Relaxed crystal structures

Rh2PdSn (Fm-3m), relaxed in PBEsol:
{"group": "Fm-3m", "cell": {"a": 6.246}, "sites": [["Rh", "8c", 0.25, 0.25, 0.25], ["Pd", "4b", 0.5, 0.5, 0.5], ["Sn", "4a", 0, 0, 0]]}

Ti2Rh2SnSb (I-42d), relaxed in PBEsol:
{"group": "I-42d", "cell": {"a": 6.085, "c": 12.167}, "sites": [["Sn", "4a", 0, 0, 0], ["Sb", "4b", 0, 0, 0.5], ["Rh", "8d", 0.2532, 0.25, 0.125], ["Ti", "8c", 0, 0, 0.2496]]}
